Relaxed structures: amorphous SiO2/HfO2 with an oxide layer of 75% In and 25% Nb

Each slab has the added oxide between SiO2 below and HfO2 above. Learned potentials melted, quenched and relaxed it. DFT then relaxed only its middle, for up to 12 steps.

A slab (Hf24In6Nb2O110Si24), relaxed in r2SCAN:
166
Lattice="10.5 0 0 0 10.5 0 0 0 29" pbc="T T F"
O 6.88 1.986 5.191
O 9.453 3.037 5.18
O 0.9 5.006 5.284
O 8.8 5.603 5.405
O 7.811 8.13 5.426
O 8.746 0.333 5.564
O 3.539 5.602 5.582
O 6.226 5.941 5.684
O 4.389 0.881 5.843
Si 8.409 1.913 5.766
Si 9.922 4.499 5.8
O 1.839 7.519 5.795
O 4.967 3.49 5.889
Si 2.026 5.938 6.048
Si 7.684 6.596 6.027
Si 5.539 1.998 6.113
O 10.185 8.838 6.113
O 2.057 10.131 6.095
Si 4.941 5.082 6.2
Si 8.664 9.329 6.174
Si 1.22 8.806 6.537
Si 3.386 0.126 6.884
O 8.416 2.32 7.338
O 10.035 4.465 7.429
O 1.813 5.718 7.649
O 7.998 6.759 7.642
O 3.985 9.291 7.57
O 5.978 1.661 7.659
O 8.048 9.364 7.694
O 4.933 5.23 7.804
O 3.024 1.074 8.128
O 1.68 3.224 8.226
O 1.264 8.725 8.159
Si 0.859 4.606 8.343
O 5.887 7.891 8.353
Si 7.259 2.281 8.453
Si 7.469 8.053 8.493
Si 4.512 8.521 8.871
Si 2.809 2.397 8.985
O 6.772 3.731 9.001
Si 5.289 4.369 9.109
O 4.133 3.251 9.22
O 3.587 7.343 9.486
O 0.123 0.309 9.591
Si 0.766 9.265 9.565
O 7.697 1.369 9.723
O 0.477 4.809 9.896
O 4.797 9.669 10.014
O 7.74 8.062 10.067
O 10.281 8.18 10.214
O 2.077 1.97 10.372
O 5.231 5.402 10.356
Si 3.941 6.315 10.697
O 1.918 9.723 10.659
Si 1.164 0.71 10.807
O 2.759 5.277 11.023
Si 8.93 8.476 11.069
Si 4.966 0.14 11.309
Si 7.904 0.845 11.269
O 4.442 1.668 11.311
Si 1.22 4.919 11.342
O 8.892 10.039 11.431
O 6.512 0.167 11.737
O 4.233 7.251 11.988
O 0.568 6.203 12.057
O 8.463 2.028 12.201
O 0.926 1.048 12.382
O 1.112 3.68 12.367
O 8.862 7.525 12.373
O 4.005 10.066 12.535
In 3.015 1.688 12.772
Si 9.835 6.425 13.051
In 10.059 2.676 13.291
Nb 3.79 8.321 13.461
O 9.079 5.049 13.583
O 2.204 9.407 14.148
O 5.343 8.527 14.371
O 3.103 6.941 14.549
O 10.485 6.962 14.459
O 5.844 1.516 14.617
O 3.271 2.092 14.736
O 5.411 4.403 15.037
O 8.925 2.666 15.116
O 0.962 1.757 15.199
Hf 6.872 3.05 15.175
O 2.23 4.447 15.268
O 8.111 7.783 15.432
O 9.977 10.286 15.503
In 8.817 5.801 15.593
Hf 1.528 6.337 15.618
Nb 1.384 10.079 15.659
Si 2.112 2.886 15.821
Hf 6.298 8.251 16.099
Hf 4.664 1.266 16.202
Hf 4.254 5.015 16.491
O 3.008 0.078 16.607
O 7.513 4.64 16.613
O 1.308 8.311 16.551
Hf 9.85 1.694 16.795
O 10.474 5.558 16.843
O 5.869 10.069 16.825
O 3.453 2.953 16.905
O 5.206 6.828 16.871
In 9.182 8.995 16.924
O 6.387 2.307 16.991
O 0.945 3.117 17.112
O 2.646 6.143 17.312
O 0.806 0.417 17.584
O 8.432 0.357 17.692
O 7.486 7.879 17.869
O 9.102 2.992 18.229
O 5.104 4.428 18.223
O 10.058 7.906 18.437
O 4.489 1.041 18.474
Hf 7.232 4.098 18.517
Hf 0.133 4.368 18.506
Hf 6.596 0.544 18.571
Hf 1.673 7.578 18.574
O 3.466 8.57 18.645
Hf 2.473 0.264 18.745
In 5.229 7.585 18.981
O 8.905 5.339 19.055
In 4.065 2.997 19.284
Hf 8.496 7.203 19.445
O 2.134 2.188 19.493
O 6.57 2.376 19.549
O 1.219 5.79 19.519
O 6.614 6.002 19.56
O 1.369 9.336 19.604
O 6.441 9.31 19.594
O 5.04 0.511 21.195
O 10.289 0.508 21.191
O 5.039 4.008 21.195
O 10.288 4.004 21.187
O 5.039 7.509 21.194
O 10.287 7.507 21.187
O 2.32 0.507 21.386
O 7.57 0.513 21.389
O 2.319 4.01 21.382
O 7.568 4.011 21.388
O 2.318 7.508 21.387
O 7.568 7.512 21.394
Hf 1.205 2.258 21.668
Hf 6.454 2.261 21.678
Hf 1.206 5.757 21.669
Hf 6.456 5.761 21.679
Hf 1.206 9.258 21.67
Hf 6.457 9.262 21.677
Hf 3.792 0.508 22.777
Hf 9.043 0.51 22.777
Hf 3.79 4.008 22.778
Hf 9.044 4.008 22.776
Hf 3.793 7.507 22.779
Hf 9.046 7.509 22.778
O 10.342 2.259 23.147
O 10.342 5.756 23.144
O 10.342 9.254 23.146
O 2.647 2.261 23.194
O 5.09 2.258 23.154
O 7.899 2.262 23.202
O 2.647 5.758 23.199
O 5.091 5.76 23.153
O 7.901 5.759 23.205
O 2.648 9.259 23.2
O 5.09 9.258 23.15
O 7.9 9.265 23.204

A slab (Hf24In6Nb2O110Si24), relaxed in r2SCAN:
166
Lattice="10.5 0 0 0 10.5 0 0 0 30" pbc="T T F"
O 8.882 0.385 5.454
O 0.942 1.291 5.547
O 3.593 0.827 5.681
O 0.524 9.231 5.676
O 6.196 0.616 5.766
O 0.556 6.672 5.908
Si 10.387 0.167 6.034
O 7.774 2.646 6.247
O 2.601 3.229 6.189
Si 7.65 1.052 6.299
Si 2.325 1.642 6.29
O 9.667 4.363 6.405
O 2.803 8.039 6.413
Si 1.197 8.036 6.529
O 5.389 7.23 6.596
Si 4.857 0.524 6.664
O 7.023 5.058 6.67
Si 8.195 3.984 7.026
O 4.294 5.002 7
Si 0.125 5.529 6.974
Si 5.708 5.776 7.257
Si 4.173 8.086 7.273
Si 2.924 4.26 7.404
O 4.696 9.592 7.366
O 10.269 0.291 7.644
O 1.544 5.079 7.634
O 7.701 0.554 7.851
O 2.305 1.253 7.893
O 4.858 1.587 7.922
O 9.619 6.216 8.068
O 0.794 8.129 8.126
O 8.791 8.791 8.548
O 8.339 3.732 8.622
Si 8.999 10.402 8.554
Si 3.509 1.893 8.8
O 3.242 3.494 8.809
O 5.988 5.991 8.845
O 3.883 7.493 8.767
Si 9.894 7.629 8.805
Si 4.865 6.735 9.806
O 9.433 0.535 9.972
Si 8.578 3.749 10.218
O 3.567 1.282 10.271
O 9.976 7.233 10.371
O 10.091 3.458 10.606
O 3.94 5.668 10.572
O 5.522 7.776 10.848
O 8.183 5.271 10.865
O 1.479 10.318 10.922
O 7.461 2.847 11.011
Si 10.396 0.183 11.212
Si 2.957 0.354 11.442
Si 9.121 6.449 11.491
O 9.606 9.443 11.902
O 4.086 9.769 11.854
O 2.277 4.143 12.01
Si 3.48 5.147 12.034
Si 5.403 8.802 12.122
O 6.832 9.655 12.165
O 8.141 7.419 12.316
O 10.43 1.213 12.449
In 0.598 3.152 12.352
In 6.734 3.98 12.457
O 10.125 5.751 12.572
O 2.617 1.357 12.702
Si 8.227 8.998 12.69
O 4.839 4.611 12.754
O 3.165 6.466 12.967
O 1.402 8.348 13.214
O 5.34 8.062 13.53
O 7.132 5.153 14.016
Si 2.208 7.236 14.013
In 0.397 9.882 14.001
Si 10.268 5.455 14.15
O 8.721 9.252 14.206
Si 2.899 1.567 14.31
O 10.223 3.827 14.281
In 5.276 6.219 14.375
O 4.482 1.69 14.502
O 1.176 6.105 14.672
O 2.37 0.121 14.935
O 1.954 2.665 15.02
O 10.099 0.933 15.115
O 9.254 6.114 15.217
O 3.003 7.818 15.31
O 3.856 5.181 15.432
O 7.157 0.212 15.588
O 7.026 3.035 15.608
Hf 5.761 1.615 16.005
Hf 7.749 4.816 16.003
O 0.088 8.927 16.001
Nb 8.819 10.169 16.118
Hf 0.098 2.603 16.172
O 6.461 6.474 16.224
Hf 2.992 9.472 16.392
In 0.035 6.995 16.687
O 4.655 10.419 16.888
O 9.431 4.037 16.967
Hf 3.144 4.486 17.003
O 4.465 2.873 17.105
O 9.313 1.205 17.341
O 1.492 3.106 17.645
O 1.759 6.126 17.572
O 8.317 9.073 17.578
O 1.877 9.826 17.907
O 7.088 4.685 18.022
O 6.593 1.213 18.076
Hf 6.016 6.57 18.138
O 4.547 5.329 18.206
O 9.138 6.529 18.198
O 5.211 8.403 18.399
In 5.526 3.229 18.792
Nb 5.414 10.258 18.785
Hf 8.481 1.165 19.239
O 4.235 1.091 19.32
Hf 8.812 4.612 19.28
Hf 8.809 8.237 19.402
O 9.761 2.746 19.471
Hf 1.71 6.401 19.583
O 9.803 10.156 19.596
Hf 1.254 3.123 19.672
O 2.76 4.566 19.7
O 7.26 6.71 19.818
O 0.261 7.861 19.775
O 2.803 8.146 19.799
Hf 1.31 9.725 19.758
O 7.152 9.957 19.802
O 7.302 2.96 19.871
O 0.228 5 19.888
O 1.765 1.211 20.108
O 4.85 3.031 20.86
O 4.872 9.86 20.878
O 4.855 6.419 20.969
Hf 3.613 1.208 21.354
O 8.319 4.771 21.389
O 8.299 1.172 21.456
O 8.331 8.271 21.467
O 2.427 3.013 21.613
Hf 3.855 4.714 21.596
O 2.419 6.384 21.61
Hf 3.877 8.151 21.574
O 2.446 9.879 21.607
Hf 6.788 2.947 21.857
Hf 6.787 6.451 21.856
Hf 6.788 9.948 21.86
O 5.897 1.198 22.482
O 10.373 2.938 22.513
O 5.899 4.699 22.475
O 10.372 6.444 22.516
O 5.897 8.198 22.483
O 10.371 9.942 22.524
Hf 9.309 1.196 23.229
Hf 9.311 4.697 23.216
Hf 9.309 8.197 23.225
O 2.95 1.194 23.402
Hf 1.623 2.943 23.449
O 2.952 4.698 23.401
O 2.954 8.197 23.413
Hf 1.624 6.445 23.451
Hf 1.624 9.942 23.455
O 8.095 2.946 23.576
O 8.093 6.441 23.572
O 8.093 9.942 23.582
O 0.584 1.197 24.298
O 0.584 4.691 24.289
O 0.583 8.191 24.297

A slab (Hf24In6Nb2O110Si24), relaxed in r2SCAN:
166
Lattice="10.5 0 0 0 10.5 0 0 0 29" pbc="T T F"
O 8.595 2.858 5.096
O 0.786 3.398 5.272
O 10.207 0.818 5.36
O 5.875 2.416 5.417
O 2.65 5.409 5.434
O 3.262 2.797 5.57
O 3.583 8.041 5.644
O 1.741 9.798 5.636
Si 10.053 2.413 5.698
O 4.184 0.282 5.856
Si 7.246 3.088 5.997
Si 2.167 3.931 5.975
Si 4.482 1.883 6.101
O 9.866 8.601 6.054
O 5.073 6.066 6.208
Si 3.532 6.531 6.248
O 7.477 7.368 6.245
Si 3.209 9.513 6.231
Si 0.245 10.005 6.17
O 7.181 4.684 6.279
Si 6.567 6.095 6.782
Si 8.673 8.107 7.078
O 10.048 2.59 7.308
O 7.49 2.323 7.406
O 2.063 4.099 7.609
O 4.572 2.184 7.69
O 2.935 6.519 7.768
O 3.147 9.309 7.834
O 0.291 10.341 7.76
O 8.343 9.506 7.873
Si 8.811 2.454 8.328
O 8.938 7.068 8.347
O 6.499 6.269 8.403
Si 2.335 5.307 8.68
Si 9.527 10.202 8.77
O 8.871 3.839 9.142
Si 4.04 2.571 9.204
O 9.001 1.155 9.253
Si 3.276 10.046 9.302
O 3.456 4.125 9.448
Si 7.612 6.901 9.394
O 3.103 1.184 9.451
O 1.246 5.747 9.72
O 4.767 9.637 9.782
O 7.079 8.283 10.081
O 9.981 9.409 10.074
O 2.165 9.271 10.222
O 5.305 2.434 10.252
O 7.812 5.791 10.547
Si 8.559 4.348 10.639
Si 6.051 9.394 10.724
O 6.823 0.342 10.883
Si 0.768 9.001 10.981
Si 6.491 1.929 11.234
O 7.699 3.081 11.229
Si 0.66 5.868 11.241
O 9.944 4.793 11.384
O 0.372 7.465 11.373
O 5.524 8.791 12.133
O 1.758 5.515 12.344
O 0.727 9.915 12.321
O 6.17 1.871 12.821
O 3.798 6.972 13.081
Si 4.473 8.444 13.337
In 9.562 9.71 13.415
Si 2.468 6.21 13.642
O 1.495 2.529 13.718
O 3.462 9.651 13.691
O 7.713 4.391 14.117
Nb 6.65 2.947 14.33
O 5.052 3.895 14.255
O 7.916 10.393 14.349
In 1.965 0.57 14.356
O 1.606 7.258 14.446
O 2.644 4.832 14.582
O 9.283 7.993 14.55
Si 1.327 3.76 14.721
O 5.342 8.305 14.728
O 10.464 4.593 14.889
O 10.461 0.344 14.977
In 7.35 8.251 15.306
O 3.731 1.285 15.362
O 8.401 2.543 15.648
Hf 3.975 3.226 15.777
Hf 8.77 4.609 15.932
In 0.428 7.984 15.908
In 4.322 9.832 15.938
Hf 8.781 0.619 16.089
O 5.933 2.519 16.104
O 7.525 6.299 16.093
O 1.847 3.177 16.182
O 2.071 9.64 16.183
O 6.65 9.997 16.381
O 9.801 9.347 17.288
O 4.505 4.048 17.604
O 9.89 4.097 17.641
O 10.426 6.818 17.589
O 4.803 8.638 17.7
O 10.303 1.304 17.763
O 7.4 4.396 17.773
O 7.663 1.061 17.935
O 2.318 1.315 17.94
In 6.554 6.33 17.993
O 7.453 8.215 17.978
Hf 1.241 10.112 18.02
O 5.107 0.965 18.078
Hf 1.125 3.018 18.127
Hf 6.321 2.725 18.175
O 1.875 5.026 18.172
O 1.939 7.999 18.229
Nb 6.489 9.875 18.365
Si 1.275 6.507 18.675
Hf 9.197 8.097 19.15
Hf 8.93 4.48 19.396
Hf 3.663 4.713 19.411
Hf 3.724 8.196 19.408
Hf 9.116 1.121 19.45
Hf 3.682 1.264 19.466
O 5.147 6.345 19.534
O 8.126 6.332 19.483
O 2.72 9.966 19.558
O 7.851 2.793 19.68
O 2.586 3.018 19.665
O 7.973 9.851 19.67
O 2.653 6.459 19.847
O 0.007 9.879 19.784
O 5.158 2.937 19.85
O 10.429 2.886 19.871
O 0.121 6.441 19.883
O 5.288 9.732 19.913
O 4.11 1.13 21.513
O 9.36 1.136 21.507
O 4.106 4.634 21.511
O 9.355 4.636 21.508
O 4.109 8.134 21.514
O 9.358 8.127 21.511
O 1.386 1.129 21.709
O 6.638 1.13 21.7
O 1.384 4.63 21.713
O 6.633 4.63 21.701
O 1.386 8.124 21.712
O 6.635 8.131 21.702
Hf 0.271 2.879 21.995
Hf 5.52 2.879 21.992
Hf 0.269 6.377 22.001
Hf 5.519 6.38 21.991
Hf 0.273 9.877 21.994
Hf 5.519 9.881 21.995
Hf 2.857 1.128 23.099
Hf 8.107 1.13 23.09
Hf 2.858 4.628 23.099
Hf 8.104 4.629 23.092
Hf 2.857 8.127 23.101
Hf 8.104 8.129 23.093
O 1.708 2.878 23.525
O 4.15 2.879 23.465
O 6.957 2.88 23.518
O 9.398 2.882 23.463
O 1.71 6.377 23.531
O 4.153 6.38 23.467
O 6.957 6.38 23.516
O 9.399 6.379 23.472
O 1.708 9.876 23.524
O 4.151 9.882 23.47
O 6.958 9.88 23.519
O 9.399 9.883 23.461

A slab (Hf24In6Nb2O110Si24), relaxed in r2SCAN:
166
Lattice="10.5 0 0 0 10.5 0 0 0 29" pbc="T T F"
O 2.804 2.815 5.148
O 8.186 3.61 5.13
O 5.684 2.677 5.296
O 4.209 0.537 5.359
O 9.304 6.249 5.386
O 7.726 0.898 5.513
O 0.268 4.088 5.469
O 0.856 7.983 5.571
Si 4.201 2.12 5.721
Si 7.235 2.443 5.804
Si 9.264 4.665 5.803
O 8.827 8.846 5.812
O 6.186 9.282 5.792
O 3.549 8.567 5.879
Si 1.425 3.113 6.04
Si 9.853 7.605 6.122
Si 4.667 9.713 6.18
Si 7.643 9.903 6.205
O 0.707 1.694 6.434
Si 2.077 8.446 6.554
O 1.689 9.894 7.159
O 4.124 2.274 7.327
O 7.365 2.613 7.426
O 1.978 3.761 7.425
O 8.797 4.752 7.357
Si 0.971 0.713 7.717
O 10.065 7.369 7.749
O 2.145 7.383 7.787
O 4.688 10.034 7.768
O 7.71 10.076 7.816
Si 2.926 2.761 8.294
Si 7.881 3.848 8.344
O 10.11 0.345 8.479
O 1.993 1.491 8.724
O 6.422 4.508 8.659
Si 6.173 9.888 8.655
Si 0.854 7.152 8.752
O 6.074 8.346 9.25
O 3.602 3.751 9.429
O 0.911 5.771 9.488
O 8.741 3.498 9.66
Si 5.21 4.278 9.694
O 0.604 8.515 9.691
O 6.02 0.555 9.785
Si 10.193 9.862 9.854
O 4.916 5.841 10.04
Si 5.909 7.155 10.335
O 8.684 9.66 10.416
O 5.667 3.108 10.706
O 7.344 6.516 10.725
O 0.715 3.297 10.926
In 1.993 4.916 10.94
O 0.323 0.344 11.01
Si 5.428 1.484 11.019
Si 9.583 3.646 11.068
O 3.878 1.218 11.317
O 9.486 5.226 11.568
O 5.117 7.715 11.63
In 1.867 1.529 11.738
In 8.616 0.649 11.793
O 2.589 6.588 11.834
Si 8.254 6.207 12.033
O 9.015 2.608 12.133
O 6.517 1.24 12.224
Si 3.995 6.898 12.487
O 2.774 3.567 12.735
O 8.522 7.593 12.832
O 4.672 5.472 13.005
O 7.445 5.288 13.112
O 1.326 0.722 13.53
O 6.199 9.481 13.592
O 3.751 8.001 13.684
O 8.613 0.023 13.871
Nb 4.018 3.984 14.005
In 6.612 1.038 14.316
Si 4.942 8.817 14.368
O 4.775 2.211 14.546
Hf 7.892 8.542 14.482
Si 7.624 5.115 14.701
Hf 0.147 0.156 14.877
O 8.692 3.962 15.034
O 6.164 4.704 15.274
O 3.359 5.199 15.264
O 8.269 6.525 15.332
O 5.77 7.73 15.31
O 9.733 8.711 15.268
O 4.465 9.993 15.371
O 10.121 1.842 15.661
O 2.471 2.827 15.859
O 7.522 1.883 16.093
Si 8.925 2.798 16.125
O 0.503 5.253 16.1
O 1.763 10.272 16.132
Hf 3.605 1.252 16.168
Nb 10.191 6.93 16.21
O 1.295 7.791 16.313
O 7.034 9.732 16.346
In 5.115 6.016 16.428
Hf 2.164 4.45 16.903
Si 2.197 8.977 17.143
O 3.489 7.876 17.206
Hf 5.351 8.945 17.274
O 4.793 2.032 17.472
O 9.144 3.286 17.638
O 3.529 10.165 17.707
O 3.947 5.003 17.797
Hf 7.395 0.743 17.871
O 9.61 7.001 17.929
O 5.66 7.176 18.125
O 9.22 0.136 18.163
O 1.297 9.025 18.52
O 1.74 3.57 18.637
O 5.879 10.192 18.75
In 5.269 3.462 19.042
O 6.962 4.649 18.991
O 1.935 6.364 19.092
O 7.198 2.057 19.329
Hf 3.891 6.708 19.324
O 1.984 0.827 19.543
Hf 8.466 3.639 19.501
Hf 0.107 10.387 19.488
Hf 3.925 0.036 19.649
Hf 0.158 6.893 19.634
O 4.172 8.605 20.144
O 4.25 1.934 20.223
O 10.274 1.885 20.218
O 9.864 5.134 20.179
Hf 1.753 2.659 20.257
O 4.461 5.088 20.262
O 9.972 8.674 20.28
O 3.119 3.427 21.848
O 3.125 6.933 21.846
O 8.37 3.435 21.851
O 8.373 6.931 21.852
O 3.123 10.438 21.851
O 8.374 10.432 21.851
O 0.398 3.433 22.047
O 5.648 3.43 22.044
O 0.401 6.931 22.041
O 5.651 6.933 22.048
O 0.4 10.432 22.049
O 5.652 10.432 22.042
Hf 4.534 1.681 22.335
Hf 9.786 1.681 22.335
Hf 4.537 5.181 22.331
Hf 9.784 5.182 22.335
Hf 4.538 8.683 22.332
Hf 9.786 8.681 22.335
Hf 1.871 3.43 23.434
Hf 7.119 3.431 23.435
Hf 1.872 6.93 23.43
Hf 7.123 6.931 23.438
Hf 1.872 10.431 23.436
Hf 7.121 10.431 23.435
O 3.165 1.683 23.81
O 8.413 1.684 23.806
O 3.166 5.181 23.801
O 8.416 5.183 23.81
O 3.166 8.683 23.802
O 8.416 8.681 23.808
O 0.723 1.682 23.862
O 5.972 1.681 23.861
O 0.725 5.184 23.86
O 5.974 5.181 23.859
O 0.725 8.679 23.861
O 5.975 8.685 23.863

A slab (Hf24In6Nb2O110Si24), relaxed in r2SCAN:
166
Lattice="10.5 0 0 0 10.5 0 0 0 29" pbc="T T F"
O 7.322 1.73 5.177
O 6.641 9.567 5.256
O 9.236 10.458 5.285
O 7.495 7.1 5.443
O 0.609 8.67 5.402
O 7.77 4.581 5.495
O 1.306 0.767 5.645
Si 7.697 0.242 5.729
O 10.034 6.24 5.708
O 4.83 7.526 5.844
O 2.22 6.694 5.902
Si 0.179 10.134 5.94
Si 6.352 8.117 5.988
O 3.028 2.708 6.115
Si 7.357 3.101 6.083
Si 8.454 5.959 6.085
O 4.219 4.967 6.205
Si 0.727 7.261 6.202
Si 3.73 6.478 6.469
O 5.844 3.1 6.7
Si 1.938 1.7 6.817
Si 4.263 3.494 6.872
O 8.655 2.882 7.012
O 7.672 0.173 7.363
O 0.671 2.4 7.618
O 6.643 8.289 7.571
O 0.143 10.117 7.57
O 8.443 6.073 7.718
O 0.541 7.594 7.803
O 2.887 0.908 7.904
O 3.634 6.554 8.066
Si 9.725 2.888 8.199
Si 7.491 9.409 8.372
O 3.903 3.24 8.464
Si 0.024 8.908 8.651
O 10.012 4.357 8.834
O 8.924 8.802 8.896
Si 3.571 1.79 9.084
Si 8.912 5.514 9.171
O 4.915 1.034 9.476
O 9.326 1.931 9.45
Si 3.547 5.825 9.557
O 4.98 5.088 9.722
O 1.05 9.32 9.805
O 6.921 9.967 9.768
O 2.302 4.787 9.904
O 7.595 5.016 9.964
O 9.651 6.532 10.216
O 2.689 2.146 10.385
Si 5.545 10.428 10.44
O 4.665 9.106 10.587
Si 6.199 5.266 10.776
O 3.433 6.91 10.77
Si 2.008 3.537 10.913
Si 9.767 1.98 11.025
O 0.475 3.09 11.19
O 6.024 6.827 11.251
Si 0.786 9.7 11.35
O 10.304 0.492 11.467
Si 4.666 7.725 11.459
Si 9.837 6.935 11.764
O 5.699 0.628 11.913
O 0.112 8.331 11.878
O 8.576 2.338 11.993
O 6.07 4.228 11.987
O 2.088 10.084 12.219
O 2.693 3.888 12.355
In 6.686 2.432 12.598
O 0.117 5.758 12.58
O 8.466 7.175 12.629
O 4.549 8.142 13.003
In 5.165 9.975 13.625
In 1.713 0.642 13.863
Si 2.794 3.913 13.959
O 7.257 9.64 13.96
Si 0.158 5.182 14.079
Nb 8.391 8.207 14.221
O 9.946 3.771 14.32
O 6.291 1.576 14.426
O 10.09 8.807 14.402
O 4.263 4.163 14.514
O 1.798 5.14 14.549
O 2.073 2.584 14.58
O 3.424 10.399 14.819
O 10.21 6.186 15.271
O 0.32 0.703 15.359
O 7.728 7.06 15.56
Hf 6.982 0.537 15.929
In 0.193 2.665 15.871
O 5.484 9.575 15.939
Hf 5.085 4.858 16.187
O 5.317 6.703 16.173
O 7.14 4.367 16.269
O 2.042 8.296 16.274
In 10.455 9.316 16.363
O 8.249 9.409 16.412
Nb 3.503 9.514 16.547
Hf 1.499 6.12 16.66
Hf 8.688 5.672 16.898
O 8.42 1.615 17.028
O 0.327 4.445 17.118
O 3.127 4.871 17.142
Hf 6.569 8.055 17.131
O 5.796 1.381 17.364
O 10.238 7.322 17.422
O 2.958 0.228 17.808
O 4.41 8.277 17.789
Hf 7.115 3.032 17.949
O 0.139 0.139 17.998
O 5.328 3.989 18.072
O 7.61 6.752 18.119
O 8.639 4.177 18.381
O 1.884 6.658 18.6
O 6.941 9.729 18.583
Hf 8.7 0.348 18.877
O 1.889 2.737 19.063
Hf 3.611 3.961 19.069
Hf 5.531 0.55 19.324
In 0.037 3.86 19.283
Hf 1.397 0.642 19.426
Hf 0.192 7.611 19.403
O 7.279 1.691 19.512
Hf 3.431 7.716 19.459
O 1.799 9.031 19.624
O 9.997 1.825 19.791
O 4.391 2.195 19.84
O 4.024 5.778 19.876
O 10.053 5.806 19.906
O 9.538 9.247 19.87
O 4.462 9.415 19.973
O 0.594 0.49 21.534
O 5.843 0.49 21.523
O 0.592 3.988 21.53
O 5.841 3.993 21.523
O 0.594 7.494 21.529
O 5.842 7.489 21.521
O 3.315 0.493 21.716
O 8.568 0.491 21.723
O 3.312 3.991 21.715
O 8.566 3.992 21.723
O 3.316 7.491 21.723
O 8.565 7.494 21.718
Hf 4.431 2.243 22.002
Hf 9.683 2.242 22.015
Hf 4.429 5.74 22.005
Hf 9.679 5.744 22.008
Hf 4.432 9.243 22.003
Hf 9.684 9.241 22.014
Hf 1.85 0.49 23.114
Hf 7.095 0.489 23.109
Hf 1.845 3.989 23.113
Hf 7.092 3.991 23.109
Hf 1.845 7.491 23.113
Hf 7.092 7.49 23.108
O 0.551 2.242 23.491
O 2.995 2.241 23.532
O 5.799 2.244 23.476
O 8.24 2.241 23.536
O 0.548 5.745 23.481
O 2.99 5.737 23.533
O 5.795 5.742 23.48
O 8.238 5.743 23.532
O 0.553 9.24 23.488
O 2.996 9.244 23.532
O 5.8 9.242 23.477
O 8.241 9.239 23.536
